Relaxed surfaces of Fe13Si3 (Pm-3m)

Miller indices refer to the conventional cell with roughly a = 5.6 Å. A slab's termination, or an adsorbate's site, needn't be the most stable one. Unless it was free, the lattice is the bulk crystal's, which may come from another functional.

A (110) slab (39 Fe and 9 Si atoms, net moment 84.4 μB), relaxed in RPBE with the first 24 atoms held:
48
Lattice="5.6775 0 0 0 8.0292 0 0 0 24.1858" pbc="T T F"
Fe 0 0 5.818
Si 2.839 0 5.811
Fe 1.447 1.999 5.792
Fe 4.23 1.999 5.792
Fe 2.839 4.015 5.759
Fe 1.447 6.03 5.792
Fe 4.23 6.03 5.792
Fe 0 4.015 5.866
Fe 1.399 0 7.801
Fe 4.279 0 7.801
Si 0 2.032 7.834
Fe 2.839 2.005 7.819
Fe 1.427 4.015 7.817
Fe 4.25 4.015 7.817
Si 0 5.997 7.834
Fe 2.839 6.024 7.819
Fe 0 0 9.835
Fe 2.839 0 9.835
Fe 1.413 2.017 9.835
Fe 4.265 2.017 9.835
Fe 0 4.015 9.835
Si 2.839 4.015 9.835
Fe 1.413 6.013 9.835
Fe 4.265 6.013 9.835
Fe 1.417 0 11.842
Fe 4.26 0 11.842
Fe 2.839 2.01 11.843
Fe 1.415 4.015 11.842
Fe 4.263 4.015 11.842
Fe 2.839 6.02 11.843
Si 0 2.008 11.857
Si 0 6.021 11.857
Fe 0 0 13.83
Si 2.839 0 13.839
Fe 0 4.015 13.839
Fe 1.431 1.999 13.875
Fe 4.247 1.999 13.875
Fe 2.839 4.015 13.882
Fe 1.431 6.03 13.875
Fe 4.247 6.03 13.875
Fe 1.372 0 15.849
Fe 4.306 0 15.849
Si 0 2 15.861
Fe 2.839 1.997 15.878
Fe 1.375 4.015 15.879
Fe 4.302 4.015 15.879
Si 0 6.029 15.861
Fe 2.839 6.032 15.878

A (110) slab with H added as an adsorbate (78 Fe, 1 H and 18 Si atoms, net moment 169.5 μB), relaxed in RPBE with the first 48 atoms held:
97
Lattice="5.6775 8.0292 0 -5.6775 8.0292 0 0 0 24.1858" pbc="T T F"
Fe 0 0 5.818
Fe -2.839 4.015 5.759
Fe 2.839 4.015 5.759
Fe -4.23 6.03 5.792
Fe -1.447 6.03 5.792
Fe 1.447 6.03 5.792
Fe 4.23 6.03 5.792
Si -2.839 8.029 5.811
Fe 0 8.029 5.818
Si 2.839 8.029 5.811
Fe -4.23 10.029 5.792
Fe -1.447 10.029 5.792
Fe 1.447 10.029 5.792
Fe 4.23 10.029 5.792
Fe 0 4.015 5.866
Fe 0 12.044 5.866
Si 0 2.032 7.834
Fe -1.427 4.015 7.817
Fe 1.427 4.015 7.817
Fe -2.839 6.024 7.819
Si 0 5.997 7.834
Fe 2.839 6.024 7.819
Fe -4.279 8.029 7.801
Fe -1.399 8.029 7.801
Fe 1.399 8.029 7.801
Fe 4.279 8.029 7.801
Fe -2.839 10.034 7.819
Fe 2.839 10.034 7.819
Si 0 10.061 7.834
Fe -1.427 12.044 7.817
Fe 1.427 12.044 7.817
Si 0 14.026 7.834
Fe 0 0 9.835
Fe -1.413 2.017 9.835
Fe 1.413 2.017 9.835
Si -2.839 4.015 9.835
Fe 0 4.015 9.835
Si 2.839 4.015 9.835
Fe -1.413 6.013 9.835
Fe 1.413 6.013 9.835
Fe -2.839 8.029 9.835
Fe 0 8.029 9.835
Fe 2.839 8.029 9.835
Fe -1.413 10.046 9.835
Fe 1.413 10.046 9.835
Fe 0 12.044 9.835
Fe -1.413 14.042 9.835
Fe 1.413 14.042 9.835
Fe -1.416 4.016 11.842
Fe 1.415 4.009 11.84
Fe -2.839 6.022 11.845
Fe 2.839 6.014 11.839
Fe 1.418 8.028 11.838
Fe 4.259 8.028 11.838
Fe -2.839 10.034 11.845
Fe 2.839 10.04 11.842
Fe -1.415 12.038 11.84
Fe 1.416 12.045 11.842
Si -0.004 2.006 11.858
Si 0.001 6.019 11.856
Fe -4.267 8.028 11.85
Fe -1.411 8.028 11.85
Si 0.004 10.036 11.858
Si -0.001 14.049 11.856
Fe 0.002 4.011 13.838
Fe 0.017 8.027 13.842
Si 2.839 8.028 13.825
Fe 5.661 8.027 13.842
Fe -0.002 12.04 13.838
Fe -2.839 4.019 13.884
Fe -4.254 6.032 13.876
Fe -1.423 6.032 13.876
Fe 1.439 6.021 13.868
Fe 4.239 6.021 13.868
Si -2.839 8.025 13.85
Fe -4.251 10.02 13.875
Fe -1.426 10.02 13.875
Fe 1.44 10.032 13.878
Fe 4.237 10.032 13.878
Fe -2.839 12.038 13.884
Si -0.017 2.004 15.857
Fe -1.371 4.029 15.882
Fe 1.387 3.999 15.876
Fe -2.839 6.043 15.875
Si 0.026 6.026 15.855
Fe 2.839 6.036 15.89
Fe -4.329 8.029 15.854
Fe -1.348 8.029 15.854
Fe 1.377 8.036 15.881
Fe 4.3 8.036 15.881
Fe -2.839 10.006 15.876
Si 0.017 10.034 15.857
Fe 2.839 10.047 15.893
Fe -1.387 12.028 15.876
Fe 1.371 12.059 15.882
Si -0.026 14.056 15.855
H 2.839 7.674 16.837

A (110) slab with H added as an adsorbate (78 Fe, 1 H and 18 Si atoms, net moment 169.5 μB), relaxed in RPBE with the first 48 atoms held:
97
Lattice="5.6775 8.0292 0 -5.6775 8.0292 0 0 0 24.1858" pbc="T T F"
Fe 0 0 5.818
Fe -2.839 4.015 5.759
Fe 2.839 4.015 5.759
Fe -4.23 6.03 5.792
Fe -1.447 6.03 5.792
Fe 1.447 6.03 5.792
Fe 4.23 6.03 5.792
Si -2.839 8.029 5.811
Fe 0 8.029 5.818
Si 2.839 8.029 5.811
Fe -4.23 10.029 5.792
Fe -1.447 10.029 5.792
Fe 1.447 10.029 5.792
Fe 4.23 10.029 5.792
Fe 0 4.015 5.866
Fe 0 12.044 5.866
Si 0 2.032 7.834
Fe -1.427 4.015 7.817
Fe 1.427 4.015 7.817
Fe -2.839 6.024 7.819
Si 0 5.997 7.834
Fe 2.839 6.024 7.819
Fe -4.279 8.029 7.801
Fe -1.399 8.029 7.801
Fe 1.399 8.029 7.801
Fe 4.279 8.029 7.801
Fe -2.839 10.034 7.819
Fe 2.839 10.034 7.819
Si 0 10.061 7.834
Fe -1.427 12.044 7.817
Fe 1.427 12.044 7.817
Si 0 14.026 7.834
Fe 0 0 9.835
Fe -1.413 2.017 9.835
Fe 1.413 2.017 9.835
Si -2.839 4.015 9.835
Fe 0 4.015 9.835
Si 2.839 4.015 9.835
Fe -1.413 6.013 9.835
Fe 1.413 6.013 9.835
Fe -2.839 8.029 9.835
Fe 0 8.029 9.835
Fe 2.839 8.029 9.835
Fe -1.413 10.046 9.835
Fe 1.413 10.046 9.835
Fe 0 12.044 9.835
Fe -1.413 14.042 9.835
Fe 1.413 14.042 9.835
Fe -1.416 4.013 11.841
Fe 1.416 4.016 11.841
Fe -2.839 6.019 11.842
Fe 2.839 6.021 11.842
Fe -4.261 8.029 11.837
Fe -1.417 8.029 11.837
Fe 1.413 8.029 11.843
Fe 4.265 8.029 11.843
Fe -2.839 10.04 11.842
Fe 2.839 10.038 11.842
Fe -1.416 12.045 11.841
Fe 1.416 12.042 11.841
Si 0.002 2.009 11.857
Si -0.002 6.021 11.857
Si -0.002 10.038 11.857
Si 0.002 14.05 11.857
Fe 0 4.015 13.838
Fe -5.67 8.029 13.833
Si -2.839 8.029 13.821
Fe -0.007 8.029 13.833
Si 2.839 8.029 13.838
Fe 0 12.044 13.838
Fe -2.839 4.016 13.885
Fe 2.839 4.013 13.885
Fe -4.24 6.027 13.878
Fe -1.437 6.027 13.878
Fe 1.429 6.032 13.87
Fe 4.249 6.032 13.87
Fe -4.24 10.031 13.878
Fe -1.437 10.031 13.878
Fe 1.429 10.026 13.87
Fe 4.249 10.026 13.87
Fe 1.363 8.029 15.847
Fe 4.315 8.029 15.847
Si 0.002 2.005 15.854
Fe -1.381 4.013 15.879
Fe 1.381 4.016 15.879
Fe -2.839 6.048 15.907
Si -0.002 6.025 15.854
Fe 2.839 6.037 15.874
Fe -4.324 8.029 15.861
Fe -1.354 8.029 15.861
Fe -2.839 10.011 15.907
Si -0.002 10.034 15.854
Fe 2.839 10.021 15.874
Fe -1.381 12.045 15.879
Fe 1.381 12.043 15.879
Si 0.002 14.054 15.854
H -2.84 8.029 16.822

A (110) slab with H added as an adsorbate (78 Fe, 1 H and 18 Si atoms, net moment 169.3 μB), relaxed in RPBE with the first 48 atoms held:
97
Lattice="5.6775 8.0292 0 -5.6775 8.0292 0 0 0 24.1858" pbc="T T F"
Si 0 2 5.829
Fe -1.373 4.015 5.815
Fe 1.373 4.015 5.815
Fe -2.839 6.032 5.816
Si 0 6.029 5.829
Fe 2.839 6.032 5.816
Fe -4.306 8.029 5.834
Fe -1.371 8.029 5.834
Fe 1.371 8.029 5.834
Fe 4.306 8.029 5.834
Fe -2.839 10.026 5.816
Si 0 10.029 5.829
Fe 2.839 10.026 5.816
Fe -1.373 12.044 5.815
Fe 1.373 12.044 5.815
Si 0 14.058 5.829
Fe -2.839 4.015 7.811
Fe 2.839 4.015 7.811
Fe -4.248 6.029 7.816
Fe -1.429 6.029 7.816
Fe 1.429 6.029 7.816
Fe 4.248 6.029 7.816
Si -2.839 8.029 7.843
Si 2.839 8.029 7.843
Fe -4.248 10.029 7.816
Fe -1.429 10.029 7.816
Fe 1.429 10.029 7.816
Fe 4.248 10.029 7.816
Fe 0 0 7.851
Fe 0 4.015 7.855
Fe 0 8.029 7.851
Fe 0 12.044 7.855
Si 0 2.007 9.844
Fe -2.839 6.022 9.844
Si 0 6.022 9.844
Fe 2.839 6.022 9.844
Fe -4.265 8.029 9.835
Fe -1.413 8.029 9.835
Fe 1.413 8.029 9.835
Fe 4.265 8.029 9.835
Fe -2.839 10.036 9.844
Si 0 10.036 9.844
Fe 2.839 10.036 9.844
Si 0 14.051 9.844
Fe -1.413 4.015 9.853
Fe 1.413 4.015 9.853
Fe -1.413 12.044 9.853
Fe 1.413 12.044 9.853
Fe 0 0.005 11.841
Fe 0 8.032 11.847
Fe -1.415 2.02 11.852
Fe 1.415 2.02 11.852
Si -2.842 4.019 11.865
Fe 0 4.022 11.867
Si 2.842 4.019 11.865
Fe -1.42 6.021 11.862
Fe 1.42 6.021 11.862
Fe -2.84 8.034 11.852
Fe 2.84 8.034 11.852
Fe -1.415 10.046 11.856
Fe 1.415 10.046 11.855
Fe 0 12.048 11.867
Fe -1.418 14.049 11.851
Fe 1.418 14.049 11.851
Si 0 14.033 13.841
Si 0 2.045 13.855
Fe -1.43 4.027 13.876
Fe 1.43 4.027 13.876
Fe -2.855 6.032 13.882
Si 0 6.004 13.866
Fe 2.855 6.032 13.882
Fe -4.286 8.043 13.877
Fe -1.402 8.03 13.885
Fe 1.402 8.03 13.885
Fe 4.286 8.043 13.877
Fe -2.843 10.04 13.868
Fe 2.843 10.04 13.868
Si 0 10.059 13.863
Fe -1.422 12.044 13.882
Fe 1.422 12.044 13.882
Fe 0 4.028 15.827
Fe 0 12.007 15.845
Fe -4.241 6.02 15.912
Fe -1.464 6.03 15.901
Fe 1.464 6.03 15.901
Fe 4.241 6.02 15.913
Si -2.858 8.021 15.864
Fe 0 8.021 15.866
Si 2.858 8.021 15.865
Fe -4.235 10.036 15.896
Fe -1.461 10.011 15.896
Fe 1.461 10.011 15.897
Fe 4.235 10.036 15.895
Fe -2.836 12.041 15.929
Fe 2.836 12.041 15.929
Fe 0 16.054 15.886
H 0 14.486 16.883

A (110) slab with S added as an adsorbate (78 Fe, 1 S and 18 Si atoms, net moment 168.8 μB), relaxed in RPBE with the first 48 atoms held:
97
Lattice="5.6775 8.0292 0 -5.6775 8.0292 0 0 0 24.1858" pbc="T T F"
Si 0 2 5.829
Fe -1.373 4.015 5.815
Fe 1.373 4.015 5.815
Fe -2.839 6.032 5.816
Si 0 6.029 5.829
Fe 2.839 6.032 5.816
Fe -4.306 8.029 5.834
Fe -1.371 8.029 5.834
Fe 1.371 8.029 5.834
Fe 4.306 8.029 5.834
Fe -2.839 10.026 5.816
Si 0 10.029 5.829
Fe 2.839 10.026 5.816
Fe -1.373 12.044 5.815
Fe 1.373 12.044 5.815
Si 0 14.058 5.829
Fe -2.839 4.015 7.811
Fe 2.839 4.015 7.811
Fe -4.248 6.029 7.816
Fe -1.429 6.029 7.816
Fe 1.429 6.029 7.816
Fe 4.248 6.029 7.816
Si -2.839 8.029 7.843
Si 2.839 8.029 7.843
Fe -4.248 10.029 7.816
Fe -1.429 10.029 7.816
Fe 1.429 10.029 7.816
Fe 4.248 10.029 7.816
Fe 0 0 7.851
Fe 0 4.015 7.855
Fe 0 8.029 7.851
Fe 0 12.044 7.855
Si 0 2.007 9.844
Fe -2.839 6.022 9.844
Si 0 6.022 9.844
Fe 2.839 6.022 9.844
Fe -4.265 8.029 9.835
Fe -1.413 8.029 9.835
Fe 1.413 8.029 9.835
Fe 4.265 8.029 9.835
Fe -2.839 10.036 9.844
Si 0 10.036 9.844
Fe 2.839 10.036 9.844
Si 0 14.051 9.844
Fe -1.413 4.015 9.853
Fe 1.413 4.015 9.853
Fe -1.413 12.044 9.853
Fe 1.413 12.044 9.853
Fe -0.001 8.029 11.848
Fe 5.676 8.029 11.848
Fe 1.414 10.041 11.844
Si 2.833 12.044 11.843
Fe 1.414 14.047 11.844
Fe -1.414 2.009 11.859
Fe 1.413 2.014 11.869
Fe -0.001 4.015 11.872
Si 2.835 4.015 11.865
Fe -1.414 6.02 11.859
Fe 1.413 6.015 11.869
Fe 4.253 6.019 11.86
Fe -2.839 8.031 11.854
Fe 2.838 8.027 11.854
Fe -1.424 10.039 11.86
Fe -0.002 12.044 11.853
Si 0.017 10.048 13.839
Si 0.017 14.039 13.839
Si -0.001 2.048 13.89
Fe -1.449 4.015 13.855
Fe 1.431 4.015 13.893
Fe -2.859 6.034 13.861
Si -0.001 5.981 13.89
Fe 2.837 6.02 13.893
Fe -1.398 8.025 13.896
Fe 1.397 8.002 13.887
Fe 4.28 8.034 13.896
Fe -4.281 8.057 13.887
Fe -2.841 10.038 13.893
Fe 2.819 10.025 13.861
Fe -1.405 12.044 13.856
Fe 1.43 12.044 13.855
Fe -0.111 4.015 15.83
Fe 0.019 12.044 15.801
Fe -4.24 6.044 15.904
Fe -1.497 6.045 15.883
Fe 4.286 6.065 15.881
Fe 0.038 7.981 15.858
Si 2.805 8 15.873
Fe -5.639 8.078 15.858
Si -2.872 8.058 15.873
Fe -1.391 9.994 15.881
Fe 1.438 10.015 15.904
Fe 4.181 10.013 15.883
Fe -2.682 12.044 15.913
Fe 2.813 12.044 15.91
Fe 1.467 5.974 16.016
Fe -4.211 10.084 16.016
S 1.408 4.015 17.456

A (110) slab with S added as an adsorbate (78 Fe, 1 S and 18 Si atoms, net moment 169.1 μB), relaxed in RPBE with the first 48 atoms held:
97
Lattice="5.6775 8.0292 0 -5.6775 8.0292 0 0 0 24.1858" pbc="T T F"
Fe 0 0 5.818
Fe -2.839 4.015 5.759
Fe 2.839 4.015 5.759
Fe -4.23 6.03 5.792
Fe -1.447 6.03 5.792
Fe 1.447 6.03 5.792
Fe 4.23 6.03 5.792
Si -2.839 8.029 5.811
Fe 0 8.029 5.818
Si 2.839 8.029 5.811
Fe -4.23 10.029 5.792
Fe -1.447 10.029 5.792
Fe 1.447 10.029 5.792
Fe 4.23 10.029 5.792
Fe 0 4.015 5.866
Fe 0 12.044 5.866
Si 0 2.032 7.834
Fe -1.427 4.015 7.817
Fe 1.427 4.015 7.817
Fe -2.839 6.024 7.819
Si 0 5.997 7.834
Fe 2.839 6.024 7.819
Fe -4.279 8.029 7.801
Fe -1.399 8.029 7.801
Fe 1.399 8.029 7.801
Fe 4.279 8.029 7.801
Fe -2.839 10.034 7.819
Fe 2.839 10.034 7.819
Si 0 10.061 7.834
Fe -1.427 12.044 7.817
Fe 1.427 12.044 7.817
Si 0 14.026 7.834
Fe 0 0 9.835
Fe -1.413 2.017 9.835
Fe 1.413 2.017 9.835
Si -2.839 4.015 9.835
Fe 0 4.015 9.835
Si 2.839 4.015 9.835
Fe -1.413 6.013 9.835
Fe 1.413 6.013 9.835
Fe -2.839 8.029 9.835
Fe 0 8.029 9.835
Fe 2.839 8.029 9.835
Fe -1.413 10.046 9.835
Fe 1.413 10.046 9.835
Fe 0 12.044 9.835
Fe -1.413 14.042 9.835
Fe 1.413 14.042 9.835
Fe -1.414 4.024 11.842
Fe 1.414 4.024 11.842
Fe 2.839 6.025 11.834
Fe 1.409 8.038 11.837
Fe 4.269 8.038 11.837
Fe 2.839 10.051 11.833
Fe -1.414 12.053 11.842
Fe 1.414 12.053 11.842
Si 0.007 2.017 11.86
Fe -2.839 6.03 11.851
Si -0.007 6.031 11.86
Fe -4.257 8.039 11.859
Fe -1.421 8.039 11.859
Fe -2.839 10.046 11.851
Si -0.007 10.046 11.86
Si 0.007 14.06 11.86
Fe -0.01 0.018 13.846
Fe -0.001 4.032 13.843
Fe 0.01 8.047 13.846
Si 2.839 8.046 13.811
Fe 0.001 12.061 13.843
Fe -2.839 4.053 13.887
Fe 1.439 6.043 13.858
Fe 4.239 6.043 13.858
Fe -4.242 6.052 13.893
Fe -1.435 6.052 13.893
Si -2.839 8.047 13.888
Fe -4.242 10.043 13.893
Fe -1.435 10.043 13.893
Fe 1.44 10.051 13.855
Fe 4.237 10.051 13.855
Fe -2.839 12.041 13.887
Si -0.051 2.037 15.84
Si 0.048 6.037 15.843
Fe 1.434 8.05 15.842
Fe 4.243 8.05 15.842
Si 0.051 10.066 15.84
Si -0.048 14.066 15.843
Fe 1.389 4.002 15.88
Fe -1.391 4.072 15.881
Fe 2.839 6.023 15.86
Fe -2.839 6.12 15.945
Fe -4.445 8.052 15.927
Fe -1.232 8.052 15.927
Fe -2.839 9.987 15.944
Fe 2.839 10.079 15.858
Fe -1.389 12.031 15.88
Fe 1.391 12.102 15.881
S -2.839 8.05 17.482

A (110) slab (78 Fe and 18 Si atoms, net moment 169.7 μB), relaxed in RPBE with the first 48 atoms held:
96
Lattice="5.6775 8.0292 0 -5.6775 8.0292 0 0 0 24.1858" pbc="T T F"
Si 0 2 5.829
Fe -1.373 4.015 5.815
Fe 1.373 4.015 5.815
Fe -2.839 6.032 5.816
Si 0 6.029 5.829
Fe 2.839 6.032 5.816
Fe -4.306 8.029 5.834
Fe -1.371 8.029 5.834
Fe 1.371 8.029 5.834
Fe 4.306 8.029 5.834
Fe -2.839 10.026 5.816
Si 0 10.029 5.829
Fe 2.839 10.026 5.816
Fe -1.373 12.044 5.815
Fe 1.373 12.044 5.815
Si 0 14.058 5.829
Fe -2.839 4.015 7.811
Fe 2.839 4.015 7.811
Fe -4.248 6.029 7.816
Fe -1.429 6.029 7.816
Fe 1.429 6.029 7.816
Fe 4.248 6.029 7.816
Si -2.839 8.029 7.843
Si 2.839 8.029 7.843
Fe -4.248 10.029 7.816
Fe -1.429 10.029 7.816
Fe 1.429 10.029 7.816
Fe 4.248 10.029 7.816
Fe 0 0 7.851
Fe 0 4.015 7.855
Fe 0 8.029 7.851
Fe 0 12.044 7.855
Si 0 2.007 9.844
Fe -2.839 6.022 9.844
Si 0 6.022 9.844
Fe 2.839 6.022 9.844
Fe -4.265 8.029 9.835
Fe -1.413 8.029 9.835
Fe 1.413 8.029 9.835
Fe 4.265 8.029 9.835
Fe -2.839 10.036 9.844
Si 0 10.036 9.844
Fe 2.839 10.036 9.844
Si 0 14.051 9.844
Fe -1.413 4.015 9.853
Fe 1.413 4.015 9.853
Fe -1.413 12.044 9.853
Fe 1.413 12.044 9.853
Fe 0.001 0.001 11.847
Fe 0.001 8.028 11.847
Fe -1.416 2.012 11.855
Fe 1.417 2.013 11.852
Si -2.836 4.015 11.868
Fe -0.003 4.015 11.871
Si 2.839 4.015 11.866
Fe -1.416 6.017 11.855
Fe 1.417 6.016 11.852
Fe -2.838 8.029 11.854
Fe 2.839 8.029 11.854
Fe -1.416 10.042 11.851
Fe 1.417 10.044 11.851
Fe -0.001 12.044 11.871
Fe -1.416 14.045 11.851
Fe 1.417 14.044 11.851
Si -0.001 10.06 13.849
Si -0.001 14.027 13.849
Si 0.004 2.033 13.854
Fe -1.425 4.015 13.884
Fe 1.429 4.015 13.883
Fe -2.84 6.024 13.871
Si 0.004 5.997 13.854
Fe 2.839 6.029 13.866
Fe -4.28 8.028 13.89
Fe -1.396 8.026 13.892
Fe 1.397 8.031 13.89
Fe 4.282 8.033 13.892
Fe -2.838 10.03 13.866
Fe 2.837 10.034 13.871
Fe -1.429 12.044 13.881
Fe 1.425 12.044 13.886
Fe 0.004 4.015 15.839
Fe -0.006 12.044 15.833
Fe -2.833 4.015 15.947
Fe -4.235 6.023 15.895
Fe -1.446 6.027 15.892
Fe 1.454 6.03 15.895
Fe 4.231 6.031 15.89
Fe -5.673 8.03 15.881
Si -2.842 8.024 15.88
Fe 0.004 8.028 15.881
Si 2.835 8.034 15.88
Fe -4.224 10.029 15.895
Fe -1.447 10.027 15.89
Fe 1.443 10.036 15.895
Fe 4.231 10.031 15.892
Fe -2.835 12.044 15.939

A (110) slab (39 Fe and 9 Si atoms, net moment 97.9 μB), relaxed in r2SCAN with the first 16 atoms held:
48
Lattice="5.6612 0 0 0 8.0061 0 0 0 24.1519" pbc="T T F"
Fe 1.418 0 11.073
Fe 4.243 0 11.073
Si 0 2.002 11.077
Fe 2.831 2.002 11.077
Fe 1.418 4.003 11.082
Fe 4.243 4.003 11.082
Si 0 6.005 11.077
Fe 2.831 6.005 11.077
Fe 0 0 13.079
Si 2.831 0 13.079
Fe 1.418 2.006 13.079
Fe 4.243 2.006 13.079
Fe 0 4.003 13.079
Fe 2.831 4.003 13.079
Fe 1.418 6 13.079
Fe 4.243 6 13.079
Fe 1.424 0 7.046
Fe 4.237 0 7.046
Fe 1.372 4.003 7.001
Fe 4.29 4.003 7.001
Si 0 1.993 7.107
Fe 2.831 2.052 7.143
Si 0 6.014 7.107
Fe 2.831 5.954 7.143
Si 2.831 4.003 9.046
Fe 0 0 9.085
Fe 2.831 0 9.065
Fe 1.424 2.001 9.083
Fe 4.237 2.001 9.083
Fe 0 4.003 9.076
Fe 1.424 6.005 9.083
Fe 4.237 6.005 9.083
Fe 1.433 0 15.086
Fe 4.228 0 15.086
Si 0 2.004 15.091
Fe 2.831 2.014 15.09
Fe 1.407 4.003 15.089
Fe 4.254 4.003 15.089
Si 0 6.002 15.091
Fe 2.831 5.992 15.09
Fe 0 0 16.961
Fe 0 4.003 17.028
Fe 2.831 0 17.079
Fe 1.438 2.005 17.142
Fe 4.223 2.005 17.142
Si 2.831 4.003 17.078
Fe 1.438 6.001 17.142
Fe 4.223 6.001 17.142

A (100) slab (26 Fe and 6 Si atoms, net moment 66.8 μB), relaxed in r2SCAN with the first 16 atoms held:
32
Lattice="5.6612 0 0 0 5.6612 0 0 0 24.044" pbc="T T F"
Si 0 0 9.901
Fe 2.831 0 9.901
Fe 0 2.831 9.901
Fe 2.831 2.831 9.901
Fe 1.418 1.418 11.313
Fe 4.243 1.418 11.313
Fe 1.418 4.243 11.313
Fe 4.243 4.243 11.313
Fe 0 0 12.731
Si 2.831 0 12.731
Si 0 2.831 12.731
Fe 2.831 2.831 12.731
Fe 1.418 1.418 14.149
Fe 4.243 1.418 14.149
Fe 1.418 4.243 14.149
Fe 4.243 4.243 14.149
Fe 0 0 7.104
Fe 2.831 2.831 7.129
Si 2.831 0 7.213
Si 0 2.831 7.213
Fe 1.414 1.414 8.458
Fe 4.247 1.414 8.458
Fe 1.414 4.247 8.458
Fe 4.247 4.247 8.458
Si 0 0 15.579
Fe 2.831 0 15.568
Fe 0 2.831 15.568
Fe 2.831 2.831 15.562
Fe 1.498 1.498 17.033
Fe 4.163 1.498 17.033
Fe 1.498 4.163 17.033
Fe 4.163 4.163 17.033

A (210) slab (65 Fe and 15 Si atoms, net moment 164 μB), relaxed in r2SCAN with the first 28 atoms held:
80
Lattice="5.6612 0 0 0 12.6587 0 0 0 26.7933" pbc="T T F"
Si 0 3.798 11.499
Fe 2.831 3.798 11.499
Fe 0 10.127 11.499
Si 2.831 10.127 11.499
Fe 1.418 5.698 12.128
Fe 4.243 5.698 12.128
Fe 1.418 12.03 12.133
Fe 4.243 12.03 12.133
Fe 0 1.266 12.765
Fe 2.831 1.266 12.765
Si 0 7.595 12.765
Fe 2.831 7.595 12.765
Fe 1.418 3.161 13.397
Fe 4.243 3.161 13.397
Fe 1.418 9.493 13.402
Fe 4.243 9.493 13.402
Fe 0 5.063 14.031
Si 2.831 5.063 14.031
Si 0 11.393 14.031
Fe 2.831 11.393 14.031
Fe 1.418 0.634 14.66
Fe 4.243 0.634 14.66
Fe 1.418 6.966 14.665
Fe 4.243 6.966 14.665
Si 0 2.532 15.297
Fe 2.831 2.532 15.297
Fe 0 8.861 15.297
Fe 2.831 8.861 15.297
Fe 1.434 9.37 7.13
Fe 4.227 9.37 7.13
Fe 2.831 11.335 7.676
Fe 2.831 5.008 7.768
Fe 0 11.3 7.827
Si 0 5.105 7.861
Fe 1.442 6.989 8.233
Fe 4.219 6.989 8.233
Fe 1.436 0.631 8.284
Fe 4.225 0.631 8.284
Fe 0 2.578 8.939
Si 2.831 2.526 8.986
Fe 2.831 8.855 9.024
Si 0 8.81 9.078
Fe 1.445 4.437 9.592
Fe 4.217 4.437 9.592
Fe 1.432 10.76 9.608
Fe 4.229 10.76 9.608
Fe 2.831 0.006 10.221
Fe 0 6.345 10.227
Fe 2.831 6.342 10.222
Si 0 12.648 10.233
Fe 1.395 1.892 10.837
Fe 4.266 1.892 10.837
Fe 1.422 8.21 10.902
Fe 4.239 8.21 10.902
Fe 1.427 4.441 15.916
Fe 4.235 4.441 15.916
Fe 1.436 10.759 15.946
Fe 4.225 10.759 15.946
Fe 0 0 16.551
Si 0 6.318 16.576
Fe 2.831 6.32 16.57
Si 2.831 12.643 16.592
Fe 1.431 1.885 17.175
Fe 4.23 1.885 17.175
Fe 1.384 8.215 17.21
Fe 4.277 8.215 17.21
Fe 0 3.799 17.757
Fe 2.831 3.803 17.806
Si 0 10.131 17.798
Fe 2.831 10.116 17.864
Fe 1.374 12.022 18.51
Fe 4.287 12.022 18.51
Fe 1.412 5.656 18.568
Fe 4.25 5.656 18.568
Si 2.831 7.553 18.946
Fe 2.831 1.265 19.028
Si 0 1.306 19.063
Fe 0 7.647 19.052
Fe 1.416 3.267 19.633
Fe 4.246 3.267 19.633

A (211) slab (65 Fe and 15 Si atoms, net moment 165.3 μB), relaxed in r2SCAN with the first 32 atoms held:
80
Lattice="8.0061 0 0 0 9.8054 0 0 0 24.5477" pbc="T T F"
Fe 0 0 10.539
Fe 4.003 0 10.539
Fe 0 2.45 10.544
Fe 4.003 2.457 10.539
Si 0 4.903 10.539
Fe 4.003 4.903 10.539
Fe 4.003 7.349 10.539
Fe 0 7.356 10.534
Fe 1.997 0.819 11.697
Fe 6.009 0.819 11.697
Fe 2.002 3.268 11.695
Fe 6.005 3.268 11.695
Fe 2.006 5.718 11.692
Fe 6 5.718 11.692
Si 2.002 8.171 11.695
Si 6.005 8.171 11.695
Fe 4.003 4.087 12.845
Fe 0 1.634 12.85
Si 4.003 1.634 12.85
Fe 0 4.08 12.85
Fe 0 6.537 12.85
Fe 4.003 6.537 12.85
Fe 0 8.994 12.85
Fe 4.003 8.987 12.855
Fe 2.002 0 14.006
Fe 6.005 0 14.006
Fe 1.997 2.45 14.003
Fe 6.009 2.45 14.003
Si 2.002 4.903 14.006
Si 6.005 4.903 14.006
Fe 2.006 7.356 14.008
Fe 6 7.356 14.008
Fe 2.006 2.352 7.021
Fe 6 2.352 7.021
Fe 1.991 7.157 7.108
Fe 6.015 7.157 7.108
Si 2.028 4.749 7.215
Si 5.978 4.749 7.215
Fe 2.045 9.73 7.188
Fe 5.962 9.73 7.188
Fe 0 0.864 8.148
Fe 0 5.788 8.109
Fe 4.003 5.814 8.148
Si 4.003 8.261 8.144
Fe 4.003 0.923 8.183
Fe 0 3.297 8.213
Fe 4.003 3.336 8.189
Fe 0 8.205 8.161
Si 1.999 1.625 9.425
Si 6.007 1.625 9.425
Fe 2.001 4.069 9.439
Fe 6.005 4.069 9.439
Fe 1.983 6.516 9.408
Fe 6.023 6.516 9.408
Fe 2.002 8.971 9.366
Fe 6.004 8.971 9.366
Fe 0 3.326 15.116
Fe 4.003 3.289 15.119
Fe 4.003 5.734 15.09
Si 0 8.203 15.087
Fe 4.003 0.833 15.171
Fe 0 0.854 15.205
Fe 0 5.742 15.195
Fe 4.003 8.186 15.165
Fe 2.021 6.506 16.319
Fe 5.985 6.506 16.319
Si 2.039 1.59 16.413
Si 5.967 1.59 16.413
Fe 2.002 4.018 16.443
Fe 6.004 4.018 16.443
Fe 1.991 8.956 16.398
Fe 6.015 8.956 16.398
Fe 0 2.614 17.317
Si 4.003 5.093 17.324
Fe 0 0.15 17.447
Fe 4.003 0.196 17.395
Fe 4.003 2.697 17.407
Fe 0 5.064 17.443
Fe 0 7.498 17.437
Fe 4.003 7.525 17.462
